Relaxed structures from a DFT study of one Ne atom in amorphous HfSiO4

They can include metastable forms, forms that only their symmetry keeps from distorting, and reference structures, such as a clean host or a free molecule. Many lattices were held, and may come from another functional. Learned potentials proposed many of the starting structures, and made any amorphous part.

A cell of the film with one added Ne (18 Hf, 1 Ne, 72 O and 18 Si atoms), relaxed in r2SCAN+rVV10:
109
Lattice="11.572 0.3556 0.354 0.3579 11.0321 -0.2844 0.3497 -0.2862 11.2527" pbc="T T T"
Hf 0.665 9.722 -0.132
O 1.267 0.5 0.077
O 10.793 6.26 0.204
Hf 3.474 0.741 0.283
O 5.372 1.242 0.283
Si 7.265 7.182 0.256
O 8.246 11.209 0.255
O 10.296 9.406 0.405
O 4.058 9.949 0.628
Si 6.924 1.494 0.682
O 6.011 8.124 0.68
O 11.477 3.934 0.83
O 2.7 4.334 1.038
Si 9.478 10.661 1.127
O 10.452 0.628 1.492
Si 11.117 5.393 1.556
Hf 0.349 1.636 1.725
O 7.988 6.919 1.691
O 1.374 9.318 1.687
O 2.466 1.748 1.809
O 0.782 5.757 1.988
O 6.977 1.963 2.234
O 7.339 4.511 2.297
Si 2.266 5.206 2.306
O 9.86 5.313 2.528
O 8.899 10.258 2.564
Si 8.308 5.72 2.704
O 4.939 3.53 2.778
O 3.349 6.276 2.881
Si 6.528 3.32 3.015
Si 0.914 9.823 3.145
Hf 3.471 2.414 3.346
O 0.572 0.441 3.439
O 11.541 3.377 3.369
Ne 9.193 2.411 3.491
O 4.375 0.676 3.618
O 2.225 4.209 3.611
O 11.048 9.522 3.788
Si 9.531 10.022 4.044
O 8.157 5.99 4.294
Si 3.349 6.269 4.523
O 1.758 9.607 4.531
O 6.807 3.309 4.601
Hf 0.524 3.544 4.81
O 8.787 8.78 4.761
O 2.251 2.204 5.003
O 1.851 6.723 5.007
O 4.186 7.594 5.075
O 9.137 0.342 5.183
Si 4.611 0.39 5.188
O 6.326 10.62 5.29
O 4.13 5.167 5.486
O 3.679 10.705 5.551
O 4.766 1.973 5.789
O 10.86 5.392 5.782
Hf 1.309 0.492 5.885
Hf 8.76 5.431 6.034
O 11.361 2.325 6.131
Hf 2.67 8.627 6.132
O 6.82 7.83 6.297
Si 8.334 8.396 6.265
O 8.78 3.45 6.415
O 1.593 4.388 6.517
Hf 6.558 3.118 6.56
Hf 0.569 6.231 6.608
Hf 3.252 3.208 6.669
Hf 5.269 6.727 6.667
O 0.616 8.293 6.653
Si 7.08 10.853 6.716
Hf 9.537 1.515 6.755
O 7.357 1.301 6.931
O 6.807 5.257 6.938
O 9.271 7.21 6.876
O 11.349 11.131 6.95
O 8.277 9.821 7.06
O 1.953 10.204 7.288
O 2.317 1.636 7.442
O 4.369 8.689 7.44
O 2.481 6.898 7.481
O 4.872 3.632 7.712
O 5.976 10.816 7.885
Si 11.752 9.936 8.04
Si 4.963 9.742 8.531
O 4.79 6.249 8.559
O 9.307 1.615 8.737
O 7.293 3.315 8.688
O 11.453 6.118 8.832
O 10.561 9.026 8.751
Hf 1.677 0.741 9.185
O 0.443 2.244 9.163
Hf 6.037 4.795 9.248
O 3.849 10.663 9.307
Hf 2.823 6.567 9.411
O 12.175 10.651 9.545
Si 8.579 2.773 9.566
O 5.686 8.888 9.691
O 9.587 4.028 9.809
O 2.234 4.643 9.834
Hf 11.485 4.366 10.047
Hf 10.598 7.64 10.114
O 1.257 7.733 10.054
O 3.008 2.113 10.352
O 4.764 4.042 10.464
O 8.706 7.548 10.511
Si 3.25 3.664 10.728
O 7.056 5.63 10.678
O 3.909 7.31 10.866
O 7.956 2.326 10.992
Si 5.083 8.395 11.144

A cell of the film with one added Ne (18 Hf, 1 Ne, 72 O and 18 Si atoms), relaxed in r2SCAN+rVV10:
109
Lattice="11.572 0.3556 0.354 0.3579 11.0321 -0.2844 0.3497 -0.2862 11.2527" pbc="T T T"
Hf 0.678 9.73 -0.162
O 1.267 0.51 0.058
Si 7.273 7.191 0.211
O 8.252 11.211 0.223
Hf 3.471 0.76 0.279
O 5.374 1.264 0.33
O 10.308 9.419 0.365
O 6.013 8.124 0.626
O 4.063 9.959 0.599
Si 6.943 1.503 0.672
O 11.491 3.966 0.832
O 2.727 4.364 0.986
Si 9.483 10.663 1.098
O 10.453 0.636 1.482
Si 11.123 5.437 1.524
O 7.993 6.946 1.649
Hf 0.325 1.647 1.725
O 1.374 9.317 1.661
O 2.457 1.777 1.796
O 0.799 5.793 1.944
O 7.083 1.98 2.222
O 7.37 4.535 2.266
Si 2.268 5.206 2.261
O 9.881 5.388 2.514
O 8.901 10.239 2.526
Si 8.318 5.761 2.675
O 4.993 3.504 2.76
O 3.362 6.246 2.867
Si 6.59 3.328 2.993
Si 0.93 9.825 3.123
Hf 3.501 2.416 3.325
Ne 6.154 8.68 3.299
O 0.61 0.442 3.427
O 11.341 3.302 3.397
O 2.163 4.157 3.516
O 4.376 0.657 3.577
O 11.055 9.548 3.774
Si 9.536 10.055 4.012
O 8.15 6.036 4.262
Si 3.356 6.285 4.502
O 1.776 9.598 4.506
O 6.874 3.332 4.576
O 8.797 8.822 4.75
Hf 0.5 3.537 4.759
O 2.255 2.216 4.968
O 1.853 6.728 4.969
O 9.141 0.405 5.106
O 4.193 7.604 5.054
Si 4.619 0.398 5.151
O 6.336 10.642 5.269
O 4.124 5.165 5.447
O 3.689 10.722 5.525
O 4.772 1.998 5.717
O 10.866 5.407 5.738
Hf 1.321 0.5 5.852
Hf 8.767 5.447 5.991
O 11.383 2.336 6.137
Hf 2.675 8.637 6.114
Si 8.338 8.419 6.246
O 6.819 7.861 6.279
O 8.802 3.472 6.397
Hf 6.572 3.134 6.527
O 1.589 4.39 6.475
Hf 3.253 3.22 6.63
Hf 0.581 6.226 6.571
Hf 5.278 6.743 6.643
O 0.633 8.292 6.644
Hf 9.548 1.532 6.715
Si 7.085 10.874 6.696
O 9.267 7.221 6.845
O 7.366 1.319 6.901
O 6.814 5.276 6.901
O 11.344 11.123 6.9
O 8.282 9.845 7.043
O 1.956 10.222 7.257
O 2.326 1.649 7.415
O 2.505 6.89 7.438
O 4.369 8.707 7.419
O 4.882 3.641 7.667
O 5.974 10.843 7.859
Si 11.753 9.949 8.008
O 4.806 6.265 8.533
Si 4.966 9.765 8.505
O 7.309 3.329 8.647
O 9.32 1.624 8.7
O 10.554 9.047 8.713
O 11.458 6.124 8.797
Hf 1.686 0.752 9.161
O 0.456 2.256 9.156
Hf 6.053 4.806 9.208
O 3.854 10.68 9.291
Hf 2.83 6.577 9.373
Si 8.587 2.776 9.532
O 12.18 10.662 9.513
O 5.696 8.909 9.658
O 9.596 4.027 9.797
O 2.246 4.649 9.79
Hf 11.492 4.379 10.026
O 1.266 7.747 10.009
Hf 10.602 7.658 10.069
O 3.021 2.119 10.327
O 4.781 4.041 10.413
O 8.712 7.559 10.464
O 7.075 5.63 10.642
Si 3.265 3.673 10.684
O 3.909 7.328 10.827
O 7.945 2.322 10.947
Si 5.086 8.411 11.105
O 11.148 5.999 11.417

A cell of the film with one added Ne (18 Hf, 1 Ne, 72 O and 18 Si atoms), relaxed in r2SCAN+rVV10:
109
Lattice="11.572 0.3556 0.354 0.3579 11.0321 -0.2844 0.3497 -0.2862 11.2527" pbc="T T T"
Hf 0.677 9.719 -0.112
O 1.267 0.496 0.096
O 10.784 6.261 0.212
Hf 3.469 0.753 0.314
Si 7.259 7.198 0.272
O 5.372 1.26 0.405
O 10.298 9.421 0.409
O 7.914 0.24 0.632
O 4.03 9.945 0.623
O 6.006 8.147 0.682
Si 6.934 1.535 0.761
O 11.475 3.942 0.879
O 2.699 4.354 1.029
Si 9.495 10.663 1.171
O 10.475 0.617 1.55
Si 11.098 5.411 1.572
O 7.983 6.966 1.711
O 1.381 9.301 1.706
Hf 0.328 1.642 1.771
O 2.45 1.773 1.828
O 0.767 5.771 1.999
O 7.052 2.022 2.307
O 7.305 4.578 2.321
Si 2.24 5.19 2.309
O 9.845 5.353 2.546
O 8.902 10.218 2.584
Si 8.296 5.77 2.729
O 4.953 3.524 2.842
O 3.337 6.228 2.911
Si 6.55 3.369 3.068
Si 0.936 9.813 3.165
Hf 3.475 2.404 3.374
O 11.321 3.283 3.447
O 0.624 0.43 3.477
O 4.344 0.643 3.608
O 2.135 4.141 3.563
O 11.063 9.534 3.812
Si 9.542 10.021 4.061
O 8.151 6.029 4.319
Si 3.339 6.262 4.546
O 6.854 3.382 4.648
O 1.772 9.578 4.551
Hf 0.479 3.512 4.812
O 8.808 8.76 4.754
O 2.236 2.2 5.017
O 1.839 6.706 5.019
O 4.18 7.581 5.09
Si 4.598 0.383 5.179
O 9.138 0.366 5.163
O 6.322 10.621 5.261
O 4.105 5.145 5.497
O 3.678 10.708 5.571
O 4.76 1.982 5.753
O 10.848 5.381 5.793
Hf 1.308 0.478 5.898
Hf 8.751 5.412 6.044
O 11.363 2.309 6.185
Si 8.328 8.381 6.249
Hf 2.657 8.608 6.154
O 6.802 7.842 6.303
O 8.787 3.44 6.462
O 1.572 4.367 6.524
Hf 6.552 3.115 6.59
Hf 0.564 6.204 6.623
Hf 3.237 3.202 6.676
Hf 5.264 6.723 6.684
O 0.615 8.271 6.679
Si 7.072 10.841 6.689
Hf 9.528 1.499 6.773
O 7.341 1.293 6.932
O 9.246 7.194 6.885
O 6.802 5.261 6.968
O 8.291 9.83 6.994
O 11.336 11.106 6.958
O 1.946 10.193 7.302
O 2.311 1.629 7.459
O 2.48 6.868 7.491
O 4.346 8.676 7.452
O 4.863 3.623 7.719
O 5.968 10.782 7.858
Si 11.749 9.924 8.055
Si 4.946 9.737 8.531
O 4.787 6.247 8.576
O 7.282 3.308 8.704
O 9.282 1.592 8.76
O 11.442 6.105 8.848
O 10.554 9.018 8.761
Hf 1.676 0.733 9.204
O 0.441 2.234 9.202
Hf 6.042 4.802 9.264
O 3.86 10.682 9.316
Hf 2.82 6.555 9.425
Ne 8.034 9.991 9.465
Si 8.564 2.759 9.586
O 12.174 10.64 9.561
O 5.644 8.864 9.69
O 9.581 4.008 9.831
O 2.228 4.631 9.832
Hf 11.476 4.358 10.071
Hf 10.601 7.639 10.128
O 1.26 7.729 10.066
O 3.013 2.108 10.367
O 4.764 4.036 10.464
O 8.71 7.538 10.522
Si 3.249 3.661 10.729
O 7.045 5.639 10.704
O 3.901 7.282 10.895
O 7.923 2.343 11.014
Si 5.061 8.387 11.152

A cell of the film with one added Ne (18 Hf, 1 Ne, 72 O and 18 Si atoms), relaxed in r2SCAN+rVV10:
109
Lattice="11.2157 -0.1662 -0.1465 -0.1664 11.2739 -0.4924 -0.1392 -0.4889 11.7162" pbc="T T T"
O 2.536 9.448 -0.397
O -0.006 6.448 -0.133
O 6.971 9.041 -0.135
Si 8.045 10.327 -0.144
Si 9.186 3.068 0.007
O 8.494 6.798 -0.022
Si 2.218 2.164 0.304
O 7.64 3.479 0.349
O 5.734 5.074 0.299
Hf 6.088 7.208 0.318
O 1.094 3.301 0.35
O 9.553 10.21 0.39
Hf 0.15 4.852 1.02
O 7.509 0.29 1.072
O 4.585 8.053 1.11
O 0.918 8.418 1.084
O 9.892 2.962 1.485
Hf 2.913 9.064 1.537
Si 8.698 6.795 1.587
Hf 10.751 9.458 1.725
Hf 5.744 0.662 1.841
O 3.795 10.91 1.825
O 2.573 1.828 1.874
O 5.706 2.567 1.955
O 7.16 6.422 2.038
O 9.743 5.628 2.139
O 1.564 5.709 2.075
O 9.315 8.12 2.223
O 1.351 10.691 2.196
Hf 6.296 4.379 2.317
Si 2.692 0.566 2.841
O 2.643 7.991 3.175
O 4.797 4.797 3.425
Si 1.816 6.642 3.362
Hf 9.826 2.54 3.53
O 10.454 9.956 3.647
O 7.714 4.031 3.75
O 6.086 0.275 3.765
Si 10.291 5.732 3.757
O 0.037 1.513 3.904
O 10.832 4.254 3.92
O 0.279 7.055 3.866
O 8.46 1.253 4.077
O 2.744 0.822 4.412
O 2.517 5.742 4.502
Si 4.055 5.339 4.747
O 9.302 6.494 4.732
Si 7.074 0.923 4.847
Hf 10.128 8.385 4.934
Hf 0.966 0.134 5.038
O 8.288 8.99 5.149
O 4.922 6.649 5.154
O 1.072 9.468 5.295
O 6.549 2.37 5.435
Si 7.469 3.698 5.352
O 5.646 9.127 5.739
O 9.025 3.357 5.844
O 3.997 4.246 5.933
Si 7.154 9.703 6.015
O 7.278 0.003 6.172
O 6.892 4.822 6.334
Si 4.917 7.799 6.26
Ne 4.274 0.234 6.624
O 0.693 6.792 6.672
O 0.936 1.019 6.752
O 3.428 7.959 6.88
O 10.448 8.683 6.926
Hf 1.462 8.653 7.028
O 0.035 4.183 7.229
Si 9.696 3.591 7.337
Si 3.598 4.212 7.493
O 5.772 7.289 7.59
O 7.496 9.394 7.601
Si 0.774 5.562 7.694
O 3.087 2.798 7.949
O 2.425 5.353 7.864
O 1.794 10.433 8.041
O 8.974 4.837 8.13
O 9.448 2.221 8.162
Hf 6.841 5.537 8.175
O 4.774 4.971 8.348
Hf 1.927 1.247 8.404
Hf 9.435 9.124 8.581
O 10.188 -0.297 8.955
Hf 3.737 6.87 9.014
O 8.057 7.117 8.967
O 1.989 8.132 9.002
O 0.201 5.917 9.166
O 3.827 0.643 9.338
Si 10.167 1.275 9.293
Hf 6.478 8.534 9.305
O 4.522 8.945 9.31
O 0.471 1.984 9.484
Hf 2.875 10.126 9.766
O 7.181 4.469 9.854
O 10.401 7.922 9.892
O 7.94 9.889 9.937
Hf 9.532 5.814 10
O 5.629 6.731 10.037
O 5.72 2.348 10.284
Si 4.474 1.381 10.632
O 2.797 6.29 10.587
O 9.303 1.37 10.702
Hf 1.088 7.36 10.749
Si 6.422 3.619 10.972
O 9.693 3.899 11.036
O 1.853 0.295 11.194
O 3.395 2.369 11.338
O 4.744 0.07 11.579

A cell of the film with one added Ne (18 Hf, 1 Ne, 72 O and 18 Si atoms), relaxed in r2SCAN+rVV10:
109
Lattice="11.2157 -0.1662 -0.1465 -0.1664 11.2739 -0.4924 -0.1392 -0.4889 11.7162" pbc="T T T"
O 2.558 9.425 -0.4
Si 8.043 10.337 -0.152
O -0.006 6.441 -0.132
O 6.967 9.054 -0.133
Si 9.174 3.064 0.003
O 8.496 6.805 -0.021
Si 2.195 2.143 0.336
O 7.624 3.472 0.331
O 5.737 5.094 0.309
Hf 6.091 7.222 0.326
O 1.056 3.265 0.386
O 9.548 10.216 0.389
O 7.508 0.309 1.048
Hf 0.138 4.846 1.026
O 4.587 8.054 1.124
O 0.913 8.428 1.077
O 9.864 2.961 1.487
Hf 2.913 9.067 1.539
Si 8.703 6.8 1.588
Hf 10.752 9.469 1.722
Hf 5.743 0.674 1.824
O 3.802 10.91 1.822
O 2.582 1.832 1.907
O 5.702 2.577 1.952
O 7.166 6.431 2.044
O 9.741 5.626 2.138
O 1.561 5.706 2.068
O 9.326 8.121 2.226
O 1.361 10.688 2.209
Hf 6.301 4.386 2.32
Si 2.706 0.561 2.863
O 2.637 7.987 3.172
O 4.801 4.805 3.423
Si 1.814 6.637 3.357
Hf 9.836 2.529 3.523
O 10.448 9.956 3.646
O 6.096 0.278 3.743
O 7.718 4.026 3.75
Si 10.292 5.723 3.755
O 0.053 1.503 3.881
O 10.839 4.246 3.907
O 0.278 7.048 3.865
O 8.473 1.243 4.068
O 2.76 0.794 4.439
O 2.516 5.738 4.496
Si 4.056 5.345 4.743
O 9.304 6.479 4.734
Si 7.083 0.914 4.832
Hf 10.124 8.375 4.925
Hf 0.962 0.123 5.034
O 8.274 8.957 5.132
O 4.918 6.658 5.152
O 1.067 9.46 5.292
O 6.562 2.356 5.434
Si 7.476 3.689 5.351
O 5.63 9.136 5.747
O 9.032 3.351 5.845
O 4.004 4.253 5.929
Si 7.153 9.685 6.002
O 7.294 -0.02 6.144
O 6.893 4.812 6.333
Si 4.908 7.803 6.262
O 0.909 1.021 6.742
O 0.69 6.791 6.675
O 3.419 7.957 6.883
O 10.441 8.68 6.916
Hf 1.454 8.654 7.029
O 0.042 4.181 7.227
Si 9.703 3.589 7.337
Si 3.601 4.216 7.488
O 5.764 7.288 7.59
O 7.501 9.373 7.586
Si 0.776 5.561 7.695
O 3.084 2.8 7.929
O 2.427 5.355 7.861
O 1.786 10.438 8.04
O 8.976 4.833 8.129
O 9.467 2.221 8.168
Hf 6.84 5.537 8.17
O 4.774 4.972 8.349
Hf 1.92 1.252 8.38
Hf 9.432 9.115 8.576
Ne 7.01 0.746 8.744
O 10.182 -0.304 8.952
Hf 3.735 6.874 9.015
O 8.054 7.114 8.965
O 1.983 8.136 9.003
O 0.202 5.91 9.167
O 3.8 0.657 9.338
Si 10.173 1.266 9.298
Hf 6.473 8.535 9.3
O 4.52 8.958 9.304
O 0.483 1.961 9.5
Hf 2.866 10.13 9.772
O 7.179 4.479 9.854
O 10.398 7.914 9.888
O 7.941 9.883 9.928
Hf 9.53 5.812 10
O 5.622 6.741 10.043
O 5.657 2.401 10.288
Si 4.438 1.404 10.633
O 2.792 6.279 10.58
O 9.305 1.365 10.703
Hf 1.088 7.353 10.749
Si 6.407 3.639 10.972
O 9.685 3.896 11.038
O 1.845 0.259 11.25
O 3.347 2.369 11.347
O 4.735 0.09 11.569

A cell of the film with one added Ne (18 Hf, 1 Ne, 72 O and 18 Si atoms), relaxed in r2SCAN+rVV10:
109
Lattice="11.2157 -0.1662 -0.1465 -0.1664 11.2739 -0.4924 -0.1392 -0.4889 11.7162" pbc="T T T"
O 2.516 9.455 -0.412
O -0.001 6.435 -0.127
O 6.966 9.035 -0.13
Si 8.041 10.322 -0.138
Si 9.193 3.059 0.021
O 8.494 6.792 -0.015
Si 2.232 2.156 0.293
O 5.738 5.061 0.303
Hf 6.094 7.194 0.315
O 1.114 3.298 0.374
O 7.645 3.463 0.356
O 9.548 10.204 0.396
Hf 0.158 4.848 1.034
O 7.504 0.286 1.075
O 4.578 8.019 1.103
O 0.913 8.404 1.073
O 9.901 2.958 1.499
Hf 2.915 9.044 1.512
Si 8.696 6.787 1.594
Hf 10.75 9.446 1.722
Hf 5.738 0.663 1.835
O 3.807 10.876 1.809
O 2.608 1.786 1.852
O 5.695 2.569 1.961
O 7.157 6.414 2.042
O 9.742 5.623 2.147
O 1.555 5.705 2.121
O 9.307 8.116 2.229
O 1.343 10.682 2.172
Hf 6.279 4.382 2.329
Si 2.703 0.528 2.83
O 2.611 8.027 3.172
O 4.771 4.825 3.42
Si 1.803 6.672 3.385
Hf 9.823 2.534 3.543
O 10.449 9.954 3.641
O 6.077 0.277 3.761
O 7.699 4.039 3.759
Si 10.275 5.734 3.77
O 0.032 1.503 3.917
O 10.808 4.256 3.949
O 0.26 7.063 3.883
O 8.446 1.257 4.077
Ne 2.117 3.316 4.069
O 2.764 0.753 4.407
O 2.536 5.84 4.551
O 9.279 6.502 4.734
Si 7.057 0.93 4.847
Si 4.066 5.388 4.754
Hf 10.106 8.391 4.935
Hf 0.97 0.115 5.034
O 4.967 6.68 5.146
O 8.267 9.005 5.153
O 1.051 9.452 5.296
O 6.53 2.376 5.43
Si 7.458 3.699 5.359
O 5.624 9.164 5.776
O 9.01 3.347 5.854
O 4.007 4.288 5.935
Si 7.143 9.723 6.029
O 7.269 0.021 6.179
O 6.886 4.82 6.348
Si 4.923 7.812 6.27
O 0.948 1.01 6.745
O 0.682 6.776 6.683
O 3.426 7.938 6.881
O 10.437 8.674 6.928
Hf 1.457 8.634 7.023
O 0.027 4.169 7.236
Si 9.687 3.581 7.345
Si 3.599 4.212 7.49
O 5.776 7.29 7.596
O 7.496 9.402 7.61
Si 0.767 5.547 7.703
O 3.091 2.787 7.918
O 2.418 5.34 7.876
O 1.801 10.425 8.024
O 8.97 4.83 8.137
O 9.438 2.211 8.173
Hf 6.837 5.534 8.188
Hf 1.93 1.243 8.401
O 4.77 4.965 8.36
Hf 9.435 9.122 8.586
O 10.198 -0.302 8.964
Hf 3.735 6.861 9.018
O 8.056 7.114 8.974
O 1.984 8.123 8.996
O 0.194 5.904 9.174
O 3.843 0.635 9.312
Si 10.172 1.272 9.3
Hf 6.479 8.531 9.309
O 4.519 8.932 9.315
O 0.472 1.992 9.476
Hf 2.876 10.12 9.749
O 7.191 4.469 9.868
O 10.395 7.914 9.896
O 7.939 9.885 9.944
Hf 9.527 5.8 10.009
O 5.632 6.721 10.036
O 5.732 2.341 10.278
Si 4.482 1.374 10.611
O 2.794 6.29 10.593
O 9.318 1.362 10.716
Hf 1.078 7.356 10.742
Si 6.431 3.607 10.978
O 9.697 3.89 11.05
O 1.855 0.303 11.158
O 3.402 2.365 11.314
O 4.745 0.067 11.567

A cell of the film with one added Ne (18 Hf, 1 Ne, 72 O and 18 Si atoms), relaxed in r2SCAN+rVV10:
109
Lattice="11.2157 -0.1662 -0.1465 -0.1664 11.2739 -0.4924 -0.1392 -0.4889 11.7162" pbc="T T T"
O 2.56 9.437 -0.386
O -0.009 6.456 -0.11
O 6.976 9.063 -0.119
Si 8.055 10.347 -0.136
Si 9.214 3.047 0.018
O 8.507 6.814 0.004
Si 2.232 2.158 0.312
O 7.66 3.42 0.326
O 5.836 5.09 0.305
Hf 6.118 7.224 0.331
O 1.117 3.305 0.392
O 9.565 10.218 0.389
Hf 0.133 4.853 1.038
Ne 3.463 5 0.998
O 7.528 0.311 1.087
O 4.59 8.024 1.132
O 0.928 8.432 1.091
O 9.902 2.977 1.51
Hf 2.933 9.062 1.546
Si 8.713 6.818 1.615
Hf 10.77 9.483 1.725
Hf 5.758 0.695 1.838
O 3.825 10.904 1.825
O 2.635 1.835 1.879
O 5.72 2.602 1.96
O 7.174 6.457 2.07
O 9.744 5.644 2.174
O 1.445 5.739 2.17
O 9.34 8.143 2.246
O 1.371 10.712 2.199
Hf 6.324 4.406 2.341
Si 2.729 0.568 2.848
O 2.617 8.015 3.196
Si 1.784 6.678 3.425
O 4.831 4.827 3.452
Hf 9.837 2.557 3.56
O 10.46 9.997 3.64
O 6.099 0.31 3.763
O 7.743 4.047 3.769
Si 10.27 5.756 3.8
O 0.065 1.544 3.914
O 10.8 4.279 3.995
O 0.257 7.088 3.953
O 8.475 1.268 4.113
O 2.781 0.813 4.422
O 2.534 5.77 4.525
O 9.259 6.537 4.739
Si 4.076 5.376 4.763
Si 7.071 0.955 4.862
Hf 10.091 8.429 4.924
Hf 0.986 0.147 5.032
O 8.256 9.049 5.145
O 4.934 6.694 5.161
O 1.053 9.484 5.312
O 6.543 2.405 5.436
Si 7.481 3.72 5.371
O 5.614 9.177 5.779
O 9.022 3.356 5.885
O 4.022 4.282 5.947
Si 7.129 9.746 6.035
O 7.247 0.047 6.201
O 6.905 4.853 6.344
Si 4.91 7.829 6.282
O 0.953 1.038 6.745
O 0.705 6.78 6.714
O 3.417 7.959 6.9
O 10.426 8.672 6.922
Hf 1.442 8.651 7.037
O 0.051 4.172 7.26
Si 9.708 3.596 7.368
Si 3.624 4.22 7.506
O 5.77 7.309 7.605
O 7.489 9.414 7.612
Si 0.789 5.549 7.729
O 3.132 2.792 7.94
O 2.441 5.342 7.894
O 1.787 10.438 8.044
O 8.994 4.858 8.14
O 9.468 2.232 8.208
Hf 6.853 5.558 8.187
Hf 1.956 1.251 8.387
O 4.794 4.982 8.367
Hf 9.432 9.121 8.586
O 10.2 -0.304 8.949
Hf 3.744 6.879 9.027
O 8.061 7.138 8.979
O 1.984 8.144 9.016
O 0.216 5.902 9.201
O 3.846 0.619 9.322
Si 10.204 1.263 9.308
Hf 6.476 8.553 9.317
O 4.519 8.951 9.325
O 0.511 1.965 9.494
Hf 2.864 10.124 9.771
O 7.222 4.476 9.852
O 10.404 7.918 9.894
O 7.944 9.904 9.945
Hf 9.537 5.819 10.018
O 5.64 6.743 10.051
O 5.718 2.374 10.262
Si 4.49 1.381 10.606
O 2.8 6.294 10.595
O 9.372 1.343 10.735
Hf 1.092 7.361 10.762
Si 6.467 3.612 10.964
O 9.7 3.891 11.048
O 1.857 0.272 11.233
O 3.383 2.351 11.287
O 4.775 0.091 11.576

A cell of the film with one added Ne (18 Hf, 1 Ne, 72 O and 18 Si atoms), relaxed in r2SCAN+rVV10:
109
Lattice="11.2157 -0.1662 -0.1465 -0.1664 11.2739 -0.4924 -0.1392 -0.4889 11.7162" pbc="T T T"
O 2.507 9.425 -0.405
O -0.017 6.416 -0.139
O 6.947 9.005 -0.137
Si 8.019 10.293 -0.136
Si 9.172 3.041 0.005
O 8.482 6.769 -0.034
Si 2.209 2.132 0.302
O 7.626 3.453 0.343
O 5.714 5.041 0.286
Hf 6.063 7.17 0.306
O 1.084 3.267 0.363
O 9.529 10.183 0.395
Hf 0.137 4.823 1.019
O 7.478 0.248 1.09
O 4.54 7.992 1.08
O 0.897 8.386 1.082
O 9.874 2.936 1.485
Hf 2.89 9.026 1.526
Si 8.683 6.763 1.574
Hf 10.731 9.428 1.724
Hf 5.711 0.649 1.834
O 3.781 10.865 1.821
O 2.581 1.786 1.869
O 5.675 2.555 1.916
O 7.146 6.379 2.019
O 9.731 5.602 2.132
O 1.547 5.687 2.075
O 9.291 8.091 2.214
O 1.329 10.664 2.194
Hf 6.278 4.355 2.308
Si 2.681 0.525 2.844
Ne 6.481 8.92 2.971
O 2.625 7.97 3.177
O 4.783 4.781 3.419
Si 1.798 6.621 3.361
Hf 9.803 2.518 3.533
O 10.427 9.931 3.643
O 7.696 4.009 3.744
O 6.029 0.327 3.771
Si 10.272 5.713 3.751
O 0.015 1.49 3.906
O 10.81 4.234 3.918
O 0.261 7.034 3.864
O 8.429 1.239 4.083
O 2.732 0.777 4.416
O 2.502 5.721 4.5
Si 4.043 5.326 4.74
O 9.279 6.477 4.721
Si 7.037 0.931 4.856
Hf 10.104 8.365 4.939
Hf 0.943 0.106 5.034
O 4.906 6.642 5.142
O 8.27 8.981 5.173
O 1.037 9.44 5.295
Si 7.457 3.698 5.351
O 6.533 2.376 5.46
O 9.011 3.346 5.841
O 5.617 9.121 5.756
O 3.99 4.232 5.926
Si 7.127 9.697 6.028
O 7.24 -0.008 6.169
O 6.887 4.832 6.325
Si 4.897 7.781 6.26
O 0.916 0.992 6.749
O 0.675 6.761 6.664
O 3.406 7.929 6.878
O 10.429 8.649 6.934
Hf 1.44 8.625 7.026
O 0.021 4.153 7.23
Si 9.681 3.567 7.336
Si 3.584 4.186 7.484
O 5.752 7.268 7.587
O 7.469 9.386 7.612
Si 0.759 5.534 7.689
O 3.068 2.77 7.931
O 2.41 5.325 7.857
O 1.777 10.408 8.032
O 8.96 4.813 8.129
O 9.428 2.194 8.157
Hf 6.823 5.518 8.176
O 4.758 4.942 8.343
Hf 1.908 1.223 8.4
Hf 9.414 9.098 8.585
O 10.168 -0.323 8.952
Hf 3.719 6.842 9.007
O 8.041 7.097 8.961
O 1.969 8.107 8.996
O 0.186 5.894 9.159
O 3.814 0.614 9.316
Si 10.148 1.249 9.29
Hf 6.458 8.511 9.306
O 4.5 8.912 9.314
O 0.451 1.96 9.481
O 7.167 4.439 9.847
Hf 2.856 10.099 9.758
O 10.381 7.896 9.894
O 7.92 9.863 9.946
Hf 9.518 5.785 9.996
O 5.616 6.697 10.025
O 5.708 2.315 10.274
Si 4.458 1.352 10.614
O 2.778 6.262 10.577
O 9.285 1.343 10.7
Hf 1.069 7.334 10.742
Si 6.407 3.587 10.963
O 9.682 3.869 11.033
O 1.837 0.269 11.185
O 3.378 2.34 11.32
O 4.72 0.04 11.565
